Relaxed structures: CdAl4SbAs3Se

Biaxial strain was applied to CdAl4SbAs3Se in the (100) plane. Positive strain is tensile. Indices refer to the conventional cell of the ordered crystal (Pm). The atoms and the rest of the lattice relaxed, so that the only stress is the imposed one.

CdAl4SbAs3Se (Pm), relaxed in HSE06 (VASP):
{"group": "Pm", "cell": {"a": 7.151, "b": 4.127, "c": 17.184, "beta": 97.95}, "sites": [["Al", "1a", 0.1976, 0, 0.5879], ["Al", "1a", 0.413, 0, 0.2054], ["Al", "1a", 0.5785, 0, 0.7893], ["Al", "1a", 0.8004, 0, 0.3956], ["Al", "1b", 0.11, 0.5, 0.7839], ["Al", "1b", 0.2969, 0.5, 0.3943], ["Al", "1b", 0.6927, 0.5, 0.5818], ["Al", "1b", 0.8897, 0.5, 0.2048], ["As", "1a", 0.2441, 0, 0.7345], ["As", "1a", 0.4521, 0, 0.3508], ["As", "1a", 0.8496, 0, 0.5404], ["As", "1b", 0.3444, 0.5, 0.5401], ["As", "1b", 0.5513, 0.5, 0.1585], ["As", "1b", 0.9489, 0.5, 0.3498], ["Cd", "1a", 0.9963, 0, 0.988], ["Cd", "1b", 0.5028, 0.5, 0.0059], ["Sb", "1a", 0.0513, 0, 0.1494], ["Sb", "1b", 0.7448, 0.5, 0.7372], ["Se", "1a", 0.6332, 0, 0.9306], ["Se", "1b", 0.1536, 0.5, 0.9247]]}

CdAl4SbAs3Se (Pm), relaxed in r2SCAN (VASP):
{"group": "Pm", "cell": {"a": 7.147, "b": 4.135, "c": 17.175, "beta": 97.88}, "sites": [["Al", "1a", 0.1975, 0, 0.5879], ["Al", "1a", 0.413, 0, 0.2054], ["Al", "1a", 0.5783, 0, 0.7893], ["Al", "1a", 0.8006, 0, 0.3955], ["Al", "1b", 0.1107, 0.5, 0.7839], ["Al", "1b", 0.297, 0.5, 0.3944], ["Al", "1b", 0.6925, 0.5, 0.5816], ["Al", "1b", 0.8895, 0.5, 0.2047], ["As", "1a", 0.2441, 0, 0.7344], ["As", "1a", 0.4521, 0, 0.3508], ["As", "1a", 0.8493, 0, 0.5402], ["As", "1b", 0.3439, 0.5, 0.54], ["As", "1b", 0.551, 0.5, 0.1588], ["As", "1b", 0.949, 0.5, 0.3497], ["Cd", "1a", 0.9964, 0, 0.988], ["Cd", "1b", 0.5031, 0.5, 0.0065], ["Sb", "1a", 0.051, 0, 0.1491], ["Sb", "1b", 0.7451, 0.5, 0.7372], ["Se", "1a", 0.6327, 0, 0.9307], ["Se", "1b", 0.154, 0.5, 0.9246]]}

CdAl4SbAs3Se (Pm), +0.75% biaxial strain in the (100) plane, relaxed in HSE06 (VASP):
{"group": "Pm", "cell": {"a": 7.119, "b": 4.158, "c": 17.313, "beta": 97.93}, "sites": [["Al", "1a", 0.1984, 0, 0.5881], ["Al", "1a", 0.4127, 0, 0.2056], ["Al", "1a", 0.5799, 0, 0.7895], ["Al", "1a", 0.8005, 0, 0.3958], ["Al", "1b", 0.1111, 0.5, 0.784], ["Al", "1b", 0.297, 0.5, 0.3945], ["Al", "1b", 0.6934, 0.5, 0.582], ["Al", "1b", 0.8896, 0.5, 0.2051], ["As", "1a", 0.2441, 0, 0.7345], ["As", "1a", 0.451, 0, 0.3506], ["As", "1a", 0.8491, 0, 0.5401], ["As", "1b", 0.3438, 0.5, 0.5399], ["As", "1b", 0.5497, 0.5, 0.1583], ["As", "1b", 0.9478, 0.5, 0.3496], ["Cd", "1a", 0.9982, 0, 0.9883], ["Cd", "1b", 0.5043, 0.5, 0.006], ["Sb", "1a", 0.0496, 0, 0.1493], ["Sb", "1b", 0.7444, 0.5, 0.7369], ["Se", "1a", 0.633, 0, 0.9304], ["Se", "1b", 0.1532, 0.5, 0.9244]]}

CdAl4SbAs3Se (Pm), +0.75% biaxial strain in the (100) plane, relaxed in PBEsol (VASP):
{"group": "Pm", "cell": {"a": 7.103, "b": 4.167, "c": 17.243, "beta": 97.83}, "sites": [["Al", "1a", 0.1986, 0, 0.5883], ["Al", "1a", 0.4122, 0, 0.2047], ["Al", "1a", 0.5801, 0, 0.7905], ["Al", "1a", 0.801, 0, 0.3954], ["Al", "1b", 0.1121, 0.5, 0.7847], ["Al", "1b", 0.2972, 0.5, 0.3941], ["Al", "1b", 0.6934, 0.5, 0.5821], ["Al", "1b", 0.8894, 0.5, 0.204], ["As", "1a", 0.2441, 0, 0.7349], ["As", "1a", 0.4511, 0, 0.3503], ["As", "1a", 0.849, 0, 0.5403], ["As", "1b", 0.3433, 0.5, 0.5399], ["As", "1b", 0.5486, 0.5, 0.1576], ["As", "1b", 0.9478, 0.5, 0.3491], ["Cd", "1a", 0.9982, 0, 0.9876], ["Cd", "1b", 0.5043, 0.5, 0.006], ["Sb", "1a", 0.0489, 0, 0.1479], ["Sb", "1b", 0.7448, 0.5, 0.7377], ["Se", "1a", 0.6329, 0, 0.9322], ["Se", "1b", 0.1539, 0.5, 0.9259]]}

CdAl4SbAs3Se (Pm), +0.75% biaxial strain in the (100) plane, relaxed in r2SCAN (VASP):
{"group": "Pm", "cell": {"a": 7.115, "b": 4.166, "c": 17.303, "beta": 97.86}, "sites": [["Al", "1a", 0.1982, 0, 0.5881], ["Al", "1a", 0.4126, 0, 0.2056], ["Al", "1a", 0.5798, 0, 0.7896], ["Al", "1a", 0.8007, 0, 0.3957], ["Al", "1b", 0.1118, 0.5, 0.7841], ["Al", "1b", 0.2971, 0.5, 0.3946], ["Al", "1b", 0.6932, 0.5, 0.5818], ["Al", "1b", 0.8893, 0.5, 0.205], ["As", "1a", 0.2442, 0, 0.7344], ["As", "1a", 0.4511, 0, 0.3506], ["As", "1a", 0.8489, 0, 0.54], ["As", "1b", 0.3434, 0.5, 0.5399], ["As", "1b", 0.5493, 0.5, 0.1586], ["As", "1b", 0.9479, 0.5, 0.3495], ["Cd", "1a", 0.9985, 0, 0.9883], ["Cd", "1b", 0.5047, 0.5, 0.0066], ["Sb", "1a", 0.0492, 0, 0.149], ["Sb", "1b", 0.7447, 0.5, 0.7369], ["Se", "1a", 0.6326, 0, 0.9305], ["Se", "1b", 0.1537, 0.5, 0.9243]]}

CdAl4SbAs3Se (Pm), +1.5% biaxial strain in the (100) plane, relaxed in HSE06 (VASP):
{"group": "Pm", "cell": {"a": 7.088, "b": 4.189, "c": 17.442, "beta": 97.93}, "sites": [["Al", "1a", 0.1991, 0, 0.5884], ["Al", "1a", 0.4126, 0, 0.2057], ["Al", "1a", 0.5813, 0, 0.7897], ["Al", "1a", 0.8007, 0, 0.3959], ["Al", "1b", 0.1121, 0.5, 0.7842], ["Al", "1b", 0.2972, 0.5, 0.3947], ["Al", "1b", 0.6941, 0.5, 0.5822], ["Al", "1b", 0.8897, 0.5, 0.2053], ["As", "1a", 0.2441, 0, 0.7345], ["As", "1a", 0.4501, 0, 0.3504], ["As", "1a", 0.8487, 0, 0.5399], ["As", "1b", 0.3433, 0.5, 0.5398], ["As", "1b", 0.5485, 0.5, 0.1581], ["As", "1b", 0.9469, 0.5, 0.3495], ["Cd", "1a", 0.9998, 0, 0.9886], ["Cd", "1b", 0.5055, 0.5, 0.006], ["Sb", "1a", 0.048, 0, 0.1492], ["Sb", "1b", 0.744, 0.5, 0.7367], ["Se", "1a", 0.6326, 0, 0.9302], ["Se", "1b", 0.1527, 0.5, 0.9241]]}

CdAl4SbAs3Se (Pm), +1.5% biaxial strain in the (100) plane, relaxed in PBEsol (VASP):
{"group": "Pm", "cell": {"a": 7.069, "b": 4.198, "c": 17.372, "beta": 97.81}, "sites": [["Al", "1a", 0.1994, 0, 0.5885], ["Al", "1a", 0.4122, 0, 0.2049], ["Al", "1a", 0.5816, 0, 0.7907], ["Al", "1a", 0.8013, 0, 0.3955], ["Al", "1b", 0.1132, 0.5, 0.7849], ["Al", "1b", 0.2975, 0.5, 0.3943], ["Al", "1b", 0.6942, 0.5, 0.5823], ["Al", "1b", 0.8895, 0.5, 0.2042], ["As", "1a", 0.2441, 0, 0.7349], ["As", "1a", 0.4501, 0, 0.35], ["As", "1a", 0.8487, 0, 0.5401], ["As", "1b", 0.3428, 0.5, 0.5397], ["As", "1b", 0.5473, 0.5, 0.1573], ["As", "1b", 0.9467, 0.5, 0.3489], ["Cd", "1a", 0.9997, 0, 0.9879], ["Cd", "1b", 0.5055, 0.5, 0.0061], ["Sb", "1a", 0.0474, 0, 0.1477], ["Sb", "1b", 0.7443, 0.5, 0.7374], ["Se", "1a", 0.6324, 0, 0.932], ["Se", "1b", 0.1533, 0.5, 0.9256]]}

CdAl4SbAs3Se (Pm), +1.5% biaxial strain in the (100) plane, relaxed in r2SCAN (VASP):
{"group": "Pm", "cell": {"a": 7.084, "b": 4.197, "c": 17.432, "beta": 97.86}, "sites": [["Al", "1a", 0.199, 0, 0.5884], ["Al", "1a", 0.4124, 0, 0.2057], ["Al", "1a", 0.5813, 0, 0.7897], ["Al", "1a", 0.8009, 0, 0.3959], ["Al", "1b", 0.1129, 0.5, 0.7842], ["Al", "1b", 0.2973, 0.5, 0.3948], ["Al", "1b", 0.6939, 0.5, 0.582], ["Al", "1b", 0.8893, 0.5, 0.2052], ["As", "1a", 0.2443, 0, 0.7344], ["As", "1a", 0.4501, 0, 0.3503], ["As", "1a", 0.8485, 0, 0.5398], ["As", "1b", 0.343, 0.5, 0.5397], ["As", "1b", 0.548, 0.5, 0.1584], ["As", "1b", 0.9469, 0.5, 0.3494], ["Cd", "1a", 0.0001, 0, 0.9887], ["Cd", "1b", 0.5059, 0.5, 0.0066], ["Sb", "1a", 0.0476, 0, 0.1489], ["Sb", "1b", 0.7444, 0.5, 0.7367], ["Se", "1a", 0.6323, 0, 0.9302], ["Se", "1b", 0.153, 0.5, 0.924]]}

CdAl4SbAs3Se (Pm), +2.25% biaxial strain in the (100) plane, relaxed in HSE06 (VASP):
{"group": "Pm", "cell": {"a": 7.058, "b": 4.22, "c": 17.571, "beta": 97.93}, "sites": [["Al", "1a", 0.1997, 0, 0.5886], ["Al", "1a", 0.4126, 0, 0.2058], ["Al", "1a", 0.5826, 0, 0.7898], ["Al", "1a", 0.801, 0, 0.3961], ["Al", "1b", 0.1131, 0.5, 0.7844], ["Al", "1b", 0.2975, 0.5, 0.3949], ["Al", "1b", 0.6948, 0.5, 0.5823], ["Al", "1b", 0.8899, 0.5, 0.2054], ["As", "1a", 0.2441, 0, 0.7345], ["As", "1a", 0.4493, 0, 0.3502], ["As", "1a", 0.8483, 0, 0.5397], ["As", "1b", 0.3429, 0.5, 0.5396], ["As", "1b", 0.5473, 0.5, 0.1579], ["As", "1b", 0.946, 0.5, 0.3494], ["Cd", "1a", 0.0011, 0, 0.9888], ["Cd", "1b", 0.5065, 0.5, 0.0061], ["Sb", "1a", 0.0467, 0, 0.1492], ["Sb", "1b", 0.7436, 0.5, 0.7365], ["Se", "1a", 0.632, 0, 0.9299], ["Se", "1b", 0.152, 0.5, 0.9239]]}

CdAl4SbAs3Se (Pm), +2.25% biaxial strain in the (100) plane, relaxed in PBEsol (VASP):
{"group": "Pm", "cell": {"a": 7.036, "b": 4.229, "c": 17.5, "beta": 97.81}, "sites": [["Al", "1a", 0.2002, 0, 0.5888], ["Al", "1a", 0.4123, 0, 0.205], ["Al", "1a", 0.5829, 0, 0.791], ["Al", "1a", 0.8016, 0, 0.3957], ["Al", "1b", 0.1143, 0.5, 0.7851], ["Al", "1b", 0.2978, 0.5, 0.3945], ["Al", "1b", 0.695, 0.5, 0.5824], ["Al", "1b", 0.8899, 0.5, 0.2044], ["As", "1a", 0.244, 0, 0.7349], ["As", "1a", 0.4492, 0, 0.3498], ["As", "1a", 0.8483, 0, 0.5398], ["As", "1b", 0.3423, 0.5, 0.5396], ["As", "1b", 0.5461, 0.5, 0.1572], ["As", "1b", 0.9458, 0.5, 0.3487], ["Cd", "1a", 0.001, 0, 0.9881], ["Cd", "1b", 0.5066, 0.5, 0.0062], ["Sb", "1a", 0.0459, 0, 0.1476], ["Sb", "1b", 0.7438, 0.5, 0.7372], ["Se", "1a", 0.6316, 0, 0.9318], ["Se", "1b", 0.1526, 0.5, 0.9253]]}

CdAl4SbAs3Se (Pm), +2.25% biaxial strain in the (100) plane, relaxed in r2SCAN (VASP):
{"group": "Pm", "cell": {"a": 7.054, "b": 4.228, "c": 17.561, "beta": 97.86}, "sites": [["Al", "1a", 0.1997, 0, 0.5885], ["Al", "1a", 0.4124, 0, 0.2058], ["Al", "1a", 0.5825, 0, 0.79], ["Al", "1a", 0.8011, 0, 0.396], ["Al", "1b", 0.1137, 0.5, 0.7843], ["Al", "1b", 0.2976, 0.5, 0.3949], ["Al", "1b", 0.6946, 0.5, 0.5822], ["Al", "1b", 0.8895, 0.5, 0.2054], ["As", "1a", 0.2442, 0, 0.7344], ["As", "1a", 0.4494, 0, 0.3501], ["As", "1a", 0.8482, 0, 0.5396], ["As", "1b", 0.3426, 0.5, 0.5395], ["As", "1b", 0.5468, 0.5, 0.1583], ["As", "1b", 0.9461, 0.5, 0.3492], ["Cd", "1a", 0.0015, 0, 0.9889], ["Cd", "1b", 0.5068, 0.5, 0.0067], ["Sb", "1a", 0.0462, 0, 0.1489], ["Sb", "1b", 0.7438, 0.5, 0.7365], ["Se", "1a", 0.6318, 0, 0.9301], ["Se", "1b", 0.1523, 0.5, 0.9237]]}

CdAl4SbAs3Se (Pm), +2.25% biaxial strain in the (100) plane, other dimensions held, relaxed in HSE06 (VASP):
{"group": "Pm", "cell": {"a": 7.154, "b": 4.22, "c": 17.571, "beta": 98.13}, "sites": [["Al", "1a", 0.199, 0, 0.5885], ["Al", "1a", 0.4125, 0, 0.2055], ["Al", "1a", 0.5818, 0, 0.7895], ["Al", "1a", 0.8006, 0, 0.396], ["Al", "1b", 0.1121, 0.5, 0.7844], ["Al", "1b", 0.2971, 0.5, 0.3947], ["Al", "1b", 0.6941, 0.5, 0.5823], ["Al", "1b", 0.8893, 0.5, 0.2052], ["As", "1a", 0.2447, 0, 0.7349], ["As", "1a", 0.4502, 0, 0.3502], ["As", "1a", 0.8487, 0, 0.5399], ["As", "1b", 0.3437, 0.5, 0.5398], ["As", "1b", 0.5486, 0.5, 0.1578], ["As", "1b", 0.9468, 0.5, 0.3495], ["Cd", "1a", 0.9995, 0, 0.9888], ["Cd", "1b", 0.5051, 0.5, 0.0054], ["Sb", "1a", 0.0479, 0, 0.1496], ["Sb", "1b", 0.7443, 0.5, 0.7368], ["Se", "1a", 0.6331, 0, 0.9299], ["Se", "1b", 0.1519, 0.5, 0.9242]]}

CdAl4SbAs3Se (Pm), +2.25% biaxial strain in the (100) plane, other dimensions held, relaxed in PBEsol (VASP):
{"group": "Pm", "cell": {"a": 7.142, "b": 4.229, "c": 17.5, "beta": 98.05}, "sites": [["Al", "1a", 0.1994, 0, 0.5886], ["Al", "1a", 0.4121, 0, 0.2046], ["Al", "1a", 0.5821, 0, 0.7906], ["Al", "1a", 0.801, 0, 0.3956], ["Al", "1b", 0.113, 0.5, 0.7851], ["Al", "1b", 0.2973, 0.5, 0.3943], ["Al", "1b", 0.6943, 0.5, 0.5824], ["Al", "1b", 0.889, 0.5, 0.2041], ["As", "1a", 0.2447, 0, 0.7353], ["As", "1a", 0.4502, 0, 0.3498], ["As", "1a", 0.8487, 0, 0.5401], ["As", "1b", 0.3432, 0.5, 0.5398], ["As", "1b", 0.5474, 0.5, 0.157], ["As", "1b", 0.9467, 0.5, 0.3489], ["Cd", "1a", 0.9995, 0, 0.9882], ["Cd", "1b", 0.505, 0.5, 0.0054], ["Sb", "1a", 0.0472, 0, 0.1482], ["Sb", "1b", 0.7446, 0.5, 0.7376], ["Se", "1a", 0.6331, 0, 0.9318], ["Se", "1b", 0.1525, 0.5, 0.9257]]}

CdAl4SbAs3Se (Pm), +2.25% biaxial strain in the (100) plane, other dimensions held, relaxed in r2SCAN (VASP):
{"group": "Pm", "cell": {"a": 7.15, "b": 4.228, "c": 17.561, "beta": 98.06}, "sites": [["Al", "1a", 0.199, 0, 0.5884], ["Al", "1a", 0.4123, 0, 0.2054], ["Al", "1a", 0.5817, 0, 0.7897], ["Al", "1a", 0.8007, 0, 0.3959], ["Al", "1b", 0.1127, 0.5, 0.7844], ["Al", "1b", 0.2972, 0.5, 0.3947], ["Al", "1b", 0.6941, 0.5, 0.5821], ["Al", "1b", 0.8889, 0.5, 0.2051], ["As", "1a", 0.2448, 0, 0.7348], ["As", "1a", 0.4502, 0, 0.3501], ["As", "1a", 0.8486, 0, 0.5398], ["As", "1b", 0.3434, 0.5, 0.5397], ["As", "1b", 0.5481, 0.5, 0.1581], ["As", "1b", 0.9468, 0.5, 0.3493], ["Cd", "1a", 0, 0, 0.9889], ["Cd", "1b", 0.5054, 0.5, 0.006], ["Sb", "1a", 0.0474, 0, 0.1493], ["Sb", "1b", 0.7445, 0.5, 0.7369], ["Se", "1a", 0.6328, 0, 0.9301], ["Se", "1b", 0.1524, 0.5, 0.9241]]}
